Relaxed structures: amorphous SiO2/HfO2 with an oxide layer of 75% B and 25% Mg

Each slab has the added oxide between SiO2 below and HfO2 above. Learned potentials melted, quenched and relaxed it. DFT then relaxed only its middle, for up to 12 steps.

A slab (B6Hf24Mg2O107Si24), relaxed in r2SCAN:
163
Lattice="10.5 0 0 0 10.5 0 0 0 29" pbc="T T F"
O 4.413 2.258 5.467
O 3.94 5.146 5.517
O 2.058 3.404 5.656
O 4.41 7.723 5.771
O 2.868 0.084 5.928
O 1.858 6.798 5.926
O 5.436 10.142 5.859
Si 3.628 3.621 6.001
O 9.622 7.086 5.975
O 7.02 7.79 6.133
Si 4.308 0.776 6.216
O 0.536 1.276 6.165
Si 3.434 6.524 6.253
O 0.703 9.109 6.346
Si 5.616 8.594 6.422
O 10.113 3.799 6.497
Si 0.883 2.815 6.585
O 7.891 5.193 6.606
Si 0.564 7.515 6.603
Si 8.194 6.815 6.727
Si 1.424 10.497 6.664
O 8.135 2.381 7.318
Si 8.693 3.921 7.27
O 3.928 3.719 7.59
O 4.317 1.161 7.808
O 3.536 6.479 7.863
O 5.439 8.671 8.039
O 1.507 2.741 8.101
O 0.491 7.145 8.2
O 1.609 0.13 8.286
O 6.822 0.281 8.336
O 8.406 7.182 8.307
Si 4.563 2.6 8.544
Si 7.302 1.797 8.602
O 6.127 2.892 8.642
O 8.848 4.271 8.831
Si 1.221 1.483 9.088
Si 9.74 7.282 9.246
Si 6.03 9.64 9.19
O 10.136 1.554 9.291
Si 3.645 6.545 9.44
O 5.219 6.567 9.924
O 9.827 8.729 9.972
O 4.079 2.676 10.056
O 3.024 5.219 10.149
O 2.734 7.737 10.101
O 4.827 10.191 10.141
O 7.816 1.713 10.151
O 7.061 8.921 10.205
Si 8.831 4.686 10.382
O 9.698 6.087 10.383
O 1.867 1.569 10.571
Si 9.343 1.786 10.675
O 7.309 5.019 10.884
O 9.462 3.369 11.181
Si 6.035 5.979 11.221
Si 3.161 2.239 11.296
Si 9.952 9.331 11.485
O 9.818 0.485 11.564
Si 3.29 5.08 11.738
Si 2.358 7.997 11.67
Si 7.08 8.718 11.823
Si 4.564 10.168 11.757
O 0.887 8.665 11.965
O 2.782 3.59 12.142
O 4.894 5.162 12.065
O 6.57 7.211 12.121
O 3.463 9.062 12.146
O 3.964 1.132 12.171
O 8.625 8.847 12.318
O 2.588 6.466 12.413
O 6.015 9.81 12.428
O 4.686 3.276 14.64
Mg 2.704 6.521 14.666
O 3.803 8.024 14.7
Mg 6.686 3.111 14.854
O 0.907 6.377 15.04
O 4.465 10.27 15.155
O 6.673 9.295 15.334
B 5.896 10.372 15.257
O 6.169 1.221 15.386
O 8.482 3.031 15.406
B 4.626 4.467 15.375
B 3.668 9.082 15.451
O 2.205 1.929 15.71
O 3.431 5.049 15.661
O 5.893 4.87 15.761
Hf 4.162 1.777 15.984
O 9.44 9.82 16.005
B 0.394 6.571 16.229
Hf 8.189 8.338 16.301
O 9.638 7.031 16.451
O 2.831 9.276 16.511
B 1.415 2.28 16.735
B 8.366 2.95 16.707
O 1.179 3.505 17.261
O 4.355 3.348 17.405
O 8.541 1.785 17.503
O 1.205 6.347 17.457
O 7.224 6.836 17.541
O 0.943 1.245 17.613
O 7.848 3.925 17.561
Hf 9.626 0.054 17.791
O 4.114 0.863 17.792
Hf 2.731 4.901 17.837
Hf 6.186 5.107 17.825
O 4.378 6.119 17.891
O 8.25 9.162 18.172
Hf 2.436 10.183 18.233
O 0.557 9.25 18.476
Hf 4.494 2.255 19.296
O 6.067 3.652 19.322
Hf 0.901 7.409 19.257
Hf 0.786 2.573 19.419
Hf 7.885 2.595 19.378
O 2.647 3.544 19.369
Hf 4.435 7.475 19.41
Hf 7.606 7.66 19.373
O 2.818 8.649 19.37
O 5.891 8.716 19.359
O 9.655 3.593 19.619
O 2.504 6.143 19.718
O 9.57 6.788 19.725
O 2.54 1.012 19.824
O 9.634 1.01 19.751
O 6.196 1.208 19.796
O 6.174 6.183 19.811
O 0.859 2.194 21.446
O 4.361 2.192 21.443
O 7.861 2.192 21.444
O 4.359 7.443 21.448
O 0.859 7.445 21.453
O 7.864 7.442 21.451
O 0.862 4.919 21.646
O 4.361 4.918 21.644
O 7.863 4.917 21.643
O 0.862 10.167 21.643
O 4.362 10.166 21.64
O 7.866 10.165 21.643
Hf 2.612 0.781 21.928
Hf 6.115 0.78 21.928
Hf 9.613 0.781 21.93
Hf 2.611 6.033 21.936
Hf 6.113 6.031 21.934
Hf 9.612 6.033 21.937
Hf 0.861 3.445 23.032
Hf 4.361 3.443 23.029
Hf 7.862 3.443 23.03
Hf 0.862 8.698 23.036
Hf 4.363 8.696 23.032
Hf 7.864 8.695 23.034
O 9.609 2.149 23.402
O 2.614 2.151 23.399
O 6.112 2.151 23.397
O 2.617 7.402 23.408
O 6.11 7.403 23.403
O 9.61 7.4 23.412
O 2.611 4.591 23.459
O 6.112 4.591 23.457
O 9.612 4.59 23.459
O 2.611 9.844 23.456
O 6.114 9.843 23.455
O 9.614 9.842 23.459

A slab (B6Hf24Mg2O107Si24), relaxed in r2SCAN:
163
Lattice="10.5 0 0 0 10.5 0 0 0 29" pbc="T T F"
O 0.461 9.756 5.417
O 0.655 1.933 5.522
O 9.621 7.134 5.612
O 3.019 0.403 5.849
O 9.746 4.379 5.916
Si 1.363 0.512 6.026
Si 9.87 8.713 6.11
O 8.379 9.39 6.1
Si 10.28 2.947 6.507
O 5.738 10.232 6.529
Si 9.252 5.818 6.559
Si 4.124 10.233 6.907
O 8.962 2.128 7.045
O 7.651 5.815 6.965
O 4.944 6.432 7.043
O 3.642 8.702 6.967
Si 7.14 9.61 7.157
O 2.16 6.698 7.506
O 1.25 0.537 7.642
O 0.056 8.493 7.563
Si 3.674 7.267 7.678
O 0.745 3.134 7.822
Si 6.43 6.566 7.757
O 6.796 8.162 7.821
O 10.139 5.967 7.916
Si 0.728 7.141 8.158
O 7.773 0.113 8.27
O 4.055 0.388 8.4
Si 8.644 1.46 8.496
Si 0.999 1.764 8.679
O 10.044 1.344 9.331
O 7.707 2.551 9.262
O 6.143 5.999 9.279
O 3.961 7.389 9.273
Si 3.7 1.197 9.734
O 0.662 7.617 9.714
O 2.151 1.702 9.773
O 4.563 2.54 9.756
Si 4.894 6.359 10.24
O 4.117 4.967 10.484
O 8.888 9.309 10.602
Si 10.255 8.419 10.819
Si 7.587 2.604 10.875
Si 4.654 3.538 11.025
O 4.038 0.361 11.06
O 6.152 9.323 11.14
O 7.522 1.049 11.312
O 8.973 3.294 11.424
O 6.259 3.412 11.382
Si 7.647 9.948 11.506
O 0.865 9.306 11.611
O 5.513 6.686 11.719
O 9.741 7.18 11.703
O 3.489 8.514 11.848
Si 4.716 9.62 11.851
O 0.82 3.324 11.998
B 10.044 2.824 12.135
O 3.554 3.135 12.179
Si 2.063 8.836 12.588
O 2.216 5.326 12.804
Si 2.171 3.679 12.859
O 7.83 5.908 12.852
O 9.858 1.831 13.056
Si 6.208 6.105 13.098
Si 9.198 6.663 13.095
O 7.867 9.688 13.06
B 1.276 6.162 13.238
O 1.494 7.498 13.354
O 4.96 9.945 13.441
O 10.471 5.699 13.646
O 5.737 4.733 13.713
O 2.36 10.009 13.656
O 6.147 7.37 14.182
O 9.128 7.769 14.284
B 9.552 2.018 14.367
O 2.079 3.322 14.442
Si 3.735 10.223 14.514
O 8.809 3.118 14.789
Mg 6.826 3.679 14.917
O 3.959 1.211 15.026
Hf 7.664 9.203 14.958
O 10.166 1.162 15.242
Mg 10.109 4.453 15.438
B 5.792 7.316 15.571
O 3.752 9.131 15.728
O 7.778 0.512 15.8
Hf 3.454 2.868 15.914
Hf 10.379 7.392 15.917
O 1.484 8.493 15.957
O 0.986 5.681 16.138
O 8.772 5.806 16.079
O 5.062 6.321 16.077
O 6.387 8.359 16.241
O 5.312 3.565 16.252
O 9.385 9.269 16.32
Si 9.299 0.439 16.428
B 2.759 8.421 16.38
O 2.874 1.946 17.508
O 3.038 7.66 17.501
O 3.164 4.595 17.569
Hf 5.21 5.069 17.669
O 9.824 1.09 17.785
O 10.196 7.006 17.942
O 10.053 4.156 18.007
Hf 8.507 5.528 18.014
O 6.701 6.476 18.037
O 7.205 3.959 18.09
Hf 1.382 5.411 18.131
O 6.251 0.772 18.209
B 5.288 0.227 18.966
O 4.968 9.394 19.119
Hf 10.308 2.4 19.236
Hf 6.585 2.466 19.27
Hf 3.065 2.758 19.294
O 4.916 3.719 19.298
Hf 6.595 7.955 19.343
O 8.243 9.137 19.256
O 1.31 9.194 19.35
Hf 3.026 8.206 19.408
O 1.442 3.889 19.47
Hf 10.019 8.329 19.467
O 4.7 1.194 19.821
O 1.621 6.632 19.755
O 8.474 6.61 19.843
O 4.794 6.838 19.779
O 1.429 1.422 19.858
O 8.419 1.871 19.869
O 3.133 2.59 21.461
O 6.635 2.591 21.461
O 10.136 2.589 21.464
O 3.136 7.841 21.459
O 6.639 7.842 21.458
O 10.139 7.842 21.457
O 3.135 0.063 21.654
O 6.638 0.066 21.655
O 10.136 0.062 21.657
O 3.136 5.314 21.657
O 6.634 5.314 21.656
O 10.133 5.314 21.658
Hf 1.385 1.177 21.945
Hf 4.886 1.178 21.943
Hf 8.387 1.179 21.947
Hf 1.385 6.427 21.941
Hf 4.886 6.429 21.942
Hf 8.383 6.427 21.944
Hf 3.135 3.841 23.046
Hf 6.633 3.841 23.046
Hf 10.134 3.841 23.047
Hf 3.135 9.092 23.043
Hf 6.636 9.092 23.043
Hf 10.136 9.089 23.045
O 1.385 2.546 23.418
O 4.885 2.545 23.416
O 8.387 2.547 23.418
O 1.385 7.796 23.413
O 4.888 7.797 23.414
O 8.386 7.796 23.415
O 1.385 4.987 23.469
O 4.885 4.987 23.47
O 8.382 4.987 23.472
O 1.386 10.237 23.471
O 4.885 10.237 23.468
O 8.385 10.238 23.473

A slab (B6Hf24Mg2O107Si24), relaxed in r2SCAN:
163
Lattice="10.5 0 0 0 10.5 0 0 0 29" pbc="T T F"
O 3.448 8.718 5.361
O 0.634 7.739 5.516
O 6.03 9.548 5.49
O 8.596 8.468 5.849
O 4.009 0.845 5.957
O 7.993 0.663 6.122
Si 2.166 7.961 6.087
Si 4.506 9.771 6.072
O 9.42 3.087 6.241
O 9.349 5.873 6.332
O 2.666 6.396 6.313
Si 7.485 9.611 6.263
O 3.148 3.468 6.424
Si 9.773 7.464 6.405
O 10.472 0.589 6.507
Si 9.185 1.55 6.8
Si 3.411 1.947 7.02
Si 9.834 4.478 7.046
Si 2.521 4.906 7.021
O 0.948 4.583 7.195
O 1.863 9.152 7.201
Si 1.078 0.036 7.562
O 2.069 1.305 7.678
O 4.611 9.432 7.67
O 7.209 9.273 7.826
O 10.144 7.732 7.982
O 4.399 2.02 8.317
O 8.902 1.745 8.4
O 3.348 5.159 8.378
O 9.188 4.302 8.534
Si 5.838 8.989 8.624
O 0.243 10.16 8.902
O 5.655 7.423 9.013
O 1.999 7.687 9.243
Si 0.472 8.463 9.182
Si 9.207 2.933 9.448
Si 2.688 6.207 9.56
Si 4.192 2.57 9.823
O 5.68 9.869 9.978
O 0.115 2.453 10.108
O 2.648 2.905 10.111
O 1.373 5.459 10.124
Si 5.533 6.729 10.493
O 8.142 3.297 10.615
O 3.968 6.254 10.566
O 10.216 8.203 10.585
O 6.66 5.581 10.703
O 5.31 2.741 10.83
Si 1.352 2.742 11.103
O 9.357 5.551 11.081
Si 7.944 4.771 11.285
Si 0.422 5.418 11.441
Si 5.515 9.477 11.547
O 5.763 7.864 11.633
O 9.016 10.242 11.601
O 1.354 9.685 11.787
Si 10.284 9.184 11.912
O 0.839 3.967 12.029
O 4.041 9.845 12.115
O 1.853 1.697 12.228
O 6.699 10.227 12.368
O 0.856 6.485 12.538
B 8.035 10.445 12.514
Si 2.614 9.357 12.772
O 7.834 4.642 12.9
O 2.806 7.749 12.907
B 1.979 6.732 13.262
B 2.482 1.998 13.408
O 10.011 8.713 13.398
O 3.856 1.827 13.458
O 8.424 0.427 13.787
O 5.758 3.608 14.05
Si 7.282 4.084 14.273
O 2.304 5.934 14.32
O 2.283 9.926 14.26
Si 4.951 2.294 14.525
O 1.787 2.46 14.485
O 6.076 1.167 14.94
O 8.116 2.815 14.877
Si 7.698 1.245 15.007
Mg 9.868 9.775 14.973
B 3.178 6.366 15.294
O 7.321 5.227 15.427
O 4.014 5.435 15.834
O 3.169 7.629 15.759
O 4.165 2.716 15.882
Hf 2.111 9.197 16.194
O 8.455 0.515 16.253
Hf 2.077 2.025 16.347
O 0.162 8.39 16.264
O 0.643 0.55 16.374
O 3.232 0.423 16.744
B 7.475 5.547 16.729
Hf 4.6 4.299 17.228
O 8.694 5.883 17.277
O 6.39 5.495 17.597
O 0.606 2.763 17.802
Hf 9.679 1.044 17.852
O 8.566 2.783 18.013
O 3.14 2.953 18.031
Hf 10.011 7.685 18.014
O 5.664 9.911 18.013
O 5.787 2.624 18.073
O 0.551 5.973 18.154
O 2.24 8.811 18.19
Hf 4.496 0.978 18.276
Hf 9.756 4.392 18.434
O 10.121 9.678 18.51
O 3.766 5.607 18.624
O 8.072 7.859 18.976
O 8.091 0.703 19.288
O 2.881 0.817 19.537
Hf 7.16 2.515 19.512
Hf 6.824 9.564 19.513
Hf 6.908 6.24 19.555
Hf 1.351 9.738 19.616
Hf 1.838 2.655 19.651
O 8.105 4.562 19.71
B 4.044 4.852 19.728
Mg 1.746 6.053 19.713
O 0.373 1.122 19.952
O 5.396 4.61 20.032
O 0.515 7.843 20.035
O 5.675 0.932 20.086
O 0.384 4.199 20.064
O 5.743 7.83 20.096
O 3.006 4.283 20.357
O 1.59 2.645 21.718
O 6.84 2.635 21.719
O 1.592 6.133 21.713
O 6.841 6.137 21.716
O 1.592 9.636 21.717
O 6.843 9.631 21.718
O 4.315 2.634 21.912
O 9.563 2.639 21.909
O 4.317 6.134 21.909
O 9.566 6.137 21.906
O 4.316 9.633 21.909
O 9.568 9.64 21.912
Hf 0.18 0.89 22.202
Hf 5.431 0.884 22.203
Hf 0.183 4.388 22.199
Hf 5.431 4.386 22.202
Hf 0.183 7.886 22.197
Hf 5.435 7.884 22.202
Hf 2.846 2.636 23.3
Hf 8.097 2.636 23.302
Hf 2.847 6.134 23.298
Hf 8.1 6.135 23.299
Hf 2.848 9.633 23.3
Hf 8.098 9.634 23.301
O 1.554 0.892 23.671
O 3.994 0.883 23.725
O 6.803 0.885 23.672
O 9.244 0.887 23.727
O 1.555 4.392 23.675
O 3.997 4.385 23.726
O 6.806 4.389 23.672
O 9.247 4.387 23.725
O 1.556 7.885 23.669
O 3.996 7.884 23.726
O 6.807 7.886 23.676
O 9.248 7.885 23.722

A slab (B6Hf24Mg2O107Si24), relaxed in r2SCAN:
163
Lattice="10.5 0 0 0 10.5 0 0 0 28" pbc="T T F"
O 6.463 9.793 5.012
O 0.962 0.732 5.065
O 8.982 10.395 5.073
O 8.366 7.775 5.25
O 3.79 0.089 5.293
O 9.45 2.54 5.314
O 7.145 3.904 5.393
O 9.337 5.275 5.623
Si 7.912 9.303 5.591
Si 9.97 1.032 5.673
O 4.889 5.607 5.696
O 4.597 8.189 5.74
Si 5.062 9.721 5.85
Si 2.286 0.317 5.929
O 4.737 3.018 5.936
Si 8.681 3.822 5.961
Si 5.747 4.28 6.127
Si 9.066 6.73 6.305
Si 4.341 6.861 6.601
O 0.046 7.358 6.635
O 1.889 9.407 6.641
O 2.49 1.681 6.803
O 2.732 6.909 6.946
Si 3.699 2.698 7.126
Si 1.471 7.931 7.198
O 7.829 9.237 7.225
O 9.979 0.842 7.289
O 5.452 10.163 7.389
O 8.748 3.639 7.58
O 8.011 6.479 7.564
O 3.157 4.156 7.666
O 6.177 4.528 7.678
O 5.326 6.929 7.91
O 4.516 2.015 8.345
O 0.675 4.201 8.305
Si 6.609 5.971 8.285
Si 6.807 9.943 8.279
O 7.708 0.731 8.74
Si 9.342 0.772 8.784
Si 9.745 3.67 8.831
O 1.24 8.106 8.776
Si 2.15 4.206 8.93
O 9.759 2.186 9.496
O 9.915 9.943 9.548
O 6.463 9.145 9.622
O 2.428 2.844 9.757
O 6.873 6.03 9.833
Si 3.853 2.048 9.873
O 9.319 4.83 9.865
O 2.32 5.45 9.963
Si 0.404 8.725 9.996
O 3.446 0.603 10.437
O 10.082 7.437 10.66
O 4.794 2.88 10.906
O 4.19 8.712 10.891
Si 9.66 5.878 11.021
O 1.508 9.334 11.011
Si 5.78 8.998 11.088
Si 3.046 9.786 11.306
Si 6.804 6.212 11.429
Si 2.131 5.504 11.585
O 6.48 7.738 11.816
O 0.449 5.29 11.879
O 5.6 5.272 11.877
O 8.33 5.906 11.958
O 5.955 10.313 12.019
Si 4.712 3.943 12.151
O 3.132 4.413 12.26
O 2.218 6.914 12.314
O 3.107 10.019 12.894
B 6.78 0.227 13.064
O 8.005 10.062 13.173
O 5.42 3.405 13.482
Hf 0.611 7.13 13.552
O 9.525 8.291 13.649
O 6.464 1.248 13.867
B 8.321 8.925 13.862
O 4.024 1.614 14.204
Si 3.589 0.078 14.327
B 5.382 2.151 14.26
O 1.809 8.079 14.698
O 0.202 5.641 14.76
O 7.444 8.531 14.848
O 6.774 6.223 14.979
O 4.758 9.801 15.15
O 10.276 3.305 15.325
Mg 6.863 4.368 15.437
B 6.841 7.461 15.438
O 2.315 10.294 15.371
O 5.695 2.649 15.646
B 0.223 4.546 15.555
B 1.739 9.074 15.587
O 6.197 7.783 16.727
O 1.048 8.856 16.775
O 0.565 4.767 16.924
O 8.438 4.469 16.989
O 3.362 4.756 17.128
Hf 4.566 9.831 17.104
O 0.691 1.147 17.176
O 8.661 1.13 17.157
O 3.708 1.201 17.236
O 5.856 4.774 17.159
O 3.546 8.09 17.194
Hf 9.941 2.837 17.301
Hf 4.599 3.066 17.27
O 8.977 8.193 17.273
Mg 9.814 6.344 17.466
Hf 4.697 6.399 17.547
Hf 9.988 10.002 17.581
O 6.228 10.015 18.211
Hf 7.424 8.115 18.54
Hf 2.115 1.222 18.638
O 6.106 2.722 18.572
Hf 7.307 4.664 18.626
Hf 1.946 4.777 18.606
Hf 7.37 1.175 18.684
O 0.909 6.579 18.654
Hf 2.04 8.232 18.655
O 0.877 3.027 18.769
O 6.097 6.526 18.952
O 3.389 9.931 19.03
O 8.632 2.933 19.093
O 3.361 2.97 19.083
O 8.584 6.333 19.054
O 3.395 6.416 19.135
O 0.82 9.903 19.064
O 8.597 9.928 19.144
O 7.482 1.187 20.746
O 7.482 4.683 20.747
O 7.484 8.181 20.744
O 2.229 1.181 20.76
O 2.229 4.671 20.767
O 2.232 8.169 20.76
O 4.752 1.183 20.944
O 4.754 4.681 20.95
O 4.756 8.179 20.94
O 10.007 1.183 20.956
O 10.007 4.681 20.959
O 10.01 8.184 20.951
Hf 3.635 2.931 21.246
Hf 8.891 2.933 21.238
Hf 3.637 6.429 21.245
Hf 8.893 6.433 21.234
Hf 3.639 9.929 21.237
Hf 8.894 9.933 21.235
Hf 0.974 1.179 22.347
Hf 6.223 1.184 22.329
Hf 6.226 4.684 22.331
Hf 0.974 8.178 22.345
Hf 6.225 8.182 22.326
Hf 0.972 4.678 22.351
O 2.265 2.923 22.724
O 7.513 2.937 22.703
O 2.265 6.428 22.719
O 7.514 6.437 22.698
O 2.266 9.924 22.708
O 7.513 9.934 22.696
O 5.074 2.933 22.765
O 10.322 2.93 22.775
O 5.074 6.436 22.765
O 10.322 6.433 22.771
O 5.074 9.933 22.759
O 10.323 9.931 22.773

A slab (B6Hf24Mg2O107Si24), relaxed in r2SCAN:
163
Lattice="10.5 0 0 0 10.5 0 0 0 29" pbc="T T F"
O 3.967 4.629 5.448
O 3.258 1.998 5.683
O 1.226 3.705 5.739
O 4.621 7.228 5.781
Si 2.859 3.557 6.043
O 6.643 5.344 6.111
Si 5.016 5.669 6.195
O 6.356 9.007 6.445
O 9.648 1.973 6.511
O 9.304 4.615 6.491
O 8.404 7.239 6.549
O 3.869 9.921 6.5
Si 10.417 3.417 6.722
Si 4.815 8.59 6.715
O 8.76 9.915 6.672
Si 3.644 0.997 6.93
Si 8.084 5.656 6.876
Si 7.81 8.662 7.077
Si 8.967 0.831 7.46
O 5.014 1.647 7.519
O 2.965 3.715 7.654
O 4.716 5.544 7.773
O 7.546 1.38 8.018
O 2.458 1.23 8.072
O 0.539 3.223 8.241
O 4.599 8.04 8.244
O 2.336 6.853 8.428
O 8.011 5.58 8.504
Si 2.073 2.758 8.607
Si 6.07 1.26 8.666
Si 3.93 6.607 8.671
O 7.625 8.585 8.71
O 9.85 0.458 8.755
O 5.637 10.237 9.034
O 10.43 6.488 9.228
O 0.984 8.976 9.32
Si 1.229 7.405 9.48
Si 9.058 5.731 9.753
Si 6.69 9.297 9.841
O 5.892 2.303 9.858
Si 0.246 10.264 9.895
O 2.444 3.226 10.095
O 4.103 6.154 10.213
O 9.381 4.252 10.371
O 1.224 0.809 10.642
O 5.806 8.303 10.766
O 7.487 10.208 10.875
O 8.337 6.453 11.044
O 1.783 7.198 11.004
O 8.868 1.754 11.119
O 9.823 9.652 11.082
Si 5.835 2.685 11.408
Si 8.719 3.294 11.492
Si 3.122 6.427 11.472
Si 2.86 3.481 11.636
O 7.132 3.619 11.706
Si 8.83 0.245 11.758
O 4.468 3.416 11.77
O 2.625 5.035 12.119
Si 1.425 0.896 12.296
O 5.844 1.358 12.309
Si 5.48 8.126 12.322
O 3.953 7.506 12.421
O 2.019 2.438 12.53
Si 8.071 6.589 12.638
O 2.434 10.316 12.834
O 10.393 0.769 12.937
O 9.466 3.509 12.949
O 6.592 7.139 12.937
O 8.007 0.12 13.226
O 9.249 7.579 13.187
O 5.516 9.459 13.286
Si 6.371 0.354 13.419
O 8.156 5.323 13.653
B 10.447 7.264 13.72
B 9.1 4.394 13.899
O 0.433 5.991 13.889
Mg 2.791 8.822 13.93
O 0.78 8.271 14.134
Mg 9.338 0.812 14.58
O 6.3 1.055 14.87
B 0.547 5.106 14.944
O 3.584 7.28 14.921
O 9.808 4.417 15.155
B 0.575 9.201 15.167
B 6.912 2.272 15.296
O 8.307 2.312 15.372
O 9.804 9.599 15.52
O 6.13 3.342 15.574
O 1.795 9.627 15.614
O 1.607 4.822 15.683
B 4.011 6.423 15.715
O 4.452 5.565 16.553
O 0.4 2.532 17.191
Hf 9.068 3.611 17.183
O 3.999 0.107 17.288
O 0.457 7.875 17.301
O 7.27 7.958 17.318
O 7.446 10.412 17.335
O 3.786 3.048 17.427
O 3.97 8.107 17.44
Hf 1.904 3.921 17.499
Hf 5.725 3.934 17.483
O 7.319 2.627 17.602
O 7.717 5.108 17.595
Hf 9.187 9.237 17.606
Hf 2.243 9.419 17.627
O 0.399 10.348 17.638
Hf 5.666 9.395 17.726
O 10.454 4.963 17.997
O 2.356 5.563 18.599
Hf 3.906 1.505 18.837
Hf 0.542 6.681 18.821
Hf 7.287 6.67 18.786
Hf 0.39 1.349 18.927
O 5.543 5.518 18.888
Hf 3.951 6.743 18.878
Hf 7.444 1.239 18.966
O 2.257 0.304 19.137
O 9.116 0.073 19.221
O 5.639 0.239 19.197
O 9.198 2.704 19.239
O 9.149 7.698 19.208
O 2.034 2.803 19.316
O 5.567 2.797 19.32
O 2.167 8.029 19.331
O 5.685 8.054 19.35
O 0.392 1.608 20.99
O 3.897 1.608 20.994
O 7.394 1.61 20.993
O 0.395 6.858 20.99
O 3.896 6.859 20.993
O 7.39 6.859 20.995
O 0.396 4.133 21.185
O 3.898 4.135 21.186
O 7.391 4.136 21.187
O 0.395 9.385 21.185
O 3.897 9.385 21.186
O 7.393 9.387 21.184
Hf 2.147 3.02 21.473
Hf 5.644 3.018 21.477
Hf 9.143 3.02 21.474
Hf 2.145 8.271 21.472
Hf 5.645 8.268 21.476
Hf 9.144 8.271 21.474
Hf 0.396 0.358 22.574
Hf 3.897 0.354 22.577
Hf 7.395 0.356 22.577
Hf 0.396 5.605 22.573
Hf 3.897 5.605 22.576
Hf 7.394 5.604 22.578
O 9.147 1.65 22.949
O 2.141 1.651 22.947
O 2.142 6.899 22.943
O 9.146 6.896 22.944
O 5.649 1.649 22.953
O 2.148 4.457 23
O 5.643 4.455 23.008
O 9.144 4.455 23
O 5.645 6.898 22.951
O 2.147 9.71 22.998
O 5.646 9.706 23.004
O 9.144 9.707 23

A slab (B6Hf24Mg2O107Si24), relaxed in r2SCAN:
163
Lattice="10.5 0 0 0 10.5 0 0 0 29" pbc="T T F"
O 2.502 4.258 5.302
O 5.231 5.897 5.524
O 10.445 3.09 5.72
Si 3.899 4.96 5.951
O 7.493 2.953 6.145
O 7.966 6.501 6.18
Si 1.437 3.488 6.315
O 4.702 3.563 6.279
Si 9.06 3.06 6.66
Si 6.396 6.218 6.668
O 0.376 6.528 6.693
O 3.147 6.063 6.924
O 2.119 2.193 6.979
Si 6.14 3.351 7.028
Si 9.309 6.097 7.063
O 9.16 4.525 7.305
O 5.918 7.503 7.523
O 6.425 4.864 7.605
Si 1.668 5.991 7.614
O 9.197 1.808 7.694
O 1.319 4.409 7.675
O 5.834 2.175 8.098
O 3.481 0.656 8.344
O 5.696 10.062 8.262
Si 2.323 1.757 8.531
O 9.209 6.753 8.512
Si 6.169 8.598 8.683
Si 5.029 0.92 8.762
O 7.749 8.847 8.874
O 0.892 1.212 9.053
O 1.892 6.64 9.094
Si 9.854 1.72 9.176
Si 8.917 7.976 9.505
O 10.286 8.828 9.537
O 3.032 2.767 9.654
O 9.671 3.179 9.809
O 5.519 8.086 10.039
O 9.437 0.631 10.296
O 5.004 1.141 10.363
O 10.327 5.555 10.546
Si 1.313 6.219 10.596
O 7.658 4.714 10.65
Si 0.015 9.946 10.684
Si 9.253 4.359 10.82
Si 4.11 2.41 10.872
O 1.637 10.029 10.94
O 8.418 7.718 11.042
O 5.228 3.512 11.226
O 2.288 5.214 11.438
O 5.427 5.955 11.525
Si 5.147 7.538 11.499
O 1.247 7.561 11.504
Si 6.334 4.626 11.641
O 3.683 8.197 11.712
Si 2.217 8.806 11.881
O 9.96 9.471 12.141
O 3.25 1.932 12.153
O 9.431 3.835 12.34
Si 8.718 8.47 12.469
O 6.074 8.038 12.697
B 2.254 2.238 13.023
O 6.985 4.275 13.114
Si 2.136 5.083 13.071
O 7.68 9.564 13.158
B 6.345 9.201 13.367
O 2.077 9.42 13.396
O 1.409 1.281 13.536
O 2.038 3.51 13.459
O 0.732 5.755 13.473
O 9.046 7.259 13.476
Si 8.468 3.824 13.654
O 3.332 5.843 13.828
B 1.245 10.463 13.832
O 5.423 9.83 14.094
Si 10.014 6.309 14.363
O 8.668 2.479 14.492
O 9.15 4.931 14.746
O 0.271 10.074 14.706
Mg 8.897 0.488 15.052
Si 3.521 6.186 15.443
O 0.081 7.155 15.59
O 3.05 7.782 15.671
O 5.037 5.911 15.838
O 8.2 9.43 15.868
Hf 4.504 9.62 15.878
Mg 9.892 3.162 16.021
Hf 1.204 8.744 15.976
O 2.331 5.261 16.092
O 2.55 10.341 16.26
O 6.058 8.381 16.431
O 5.335 0.698 16.585
B 7.464 8.649 16.605
O 9.673 1.342 16.666
B 2.189 4.311 17.056
O 0.872 3.832 17.317
Hf 6.017 6.506 17.542
O 3.252 3.793 17.713
O 7.878 7.848 17.676
O 7.257 4.948 17.89
O 0.742 9.219 17.878
O 4.083 9.484 18.137
O 4.174 6.63 18.224
Hf 2.347 0.255 18.358
O 7.547 10.472 18.434
Hf 5.587 0.593 18.524
Hf 9.435 0.755 18.495
O 0.3 6.143 18.811
O 0.889 1.592 18.953
O 6.032 2.468 18.971
O 3.729 1.479 19.137
O 9.01 2.552 19.183
Hf 0.501 3.549 19.378
Hf 4.058 3.456 19.508
Hf 7.363 3.845 19.465
B 9.677 6.1 19.525
O 6.117 7.34 19.529
Hf 4.126 8.028 19.63
Hf 7.602 8.687 19.604
Hf 0.699 8.128 19.728
O 9.282 4.838 20.025
O 9.155 7.258 20.007
O 2.157 9.758 20.05
O 9.458 9.809 20.036
O 2.229 4.191 20.095
O 5.613 4.652 20.133
O 2.352 7.224 20.06
O 5.769 9.784 20.129
O 0.509 3.369 21.74
O 4.006 3.369 21.741
O 7.508 3.371 21.74
O 0.51 8.619 21.742
O 4.008 8.619 21.743
O 7.511 8.62 21.742
O 0.513 0.645 21.936
O 4.012 0.645 21.937
O 7.513 0.646 21.934
O 0.515 5.896 21.937
O 4.013 5.895 21.937
O 7.514 5.897 21.934
Hf 2.263 4.78 22.226
Hf 5.763 4.782 22.224
Hf 9.263 4.783 22.224
Hf 2.262 10.031 22.228
Hf 5.762 10.033 22.226
Hf 9.262 10.032 22.227
Hf 0.513 2.118 23.324
Hf 4.013 2.118 23.325
Hf 7.514 2.118 23.323
Hf 0.515 7.367 23.327
Hf 4.015 7.365 23.327
Hf 7.515 7.367 23.326
O 5.765 0.97 23.75
O 2.259 3.41 23.699
O 5.76 3.412 23.695
O 9.26 3.412 23.696
O 2.26 8.66 23.702
O 5.761 8.661 23.698
O 9.263 8.662 23.7
O 2.264 0.969 23.751
O 9.263 0.97 23.75
O 2.266 6.219 23.752
O 5.766 6.22 23.75
O 9.264 6.22 23.75
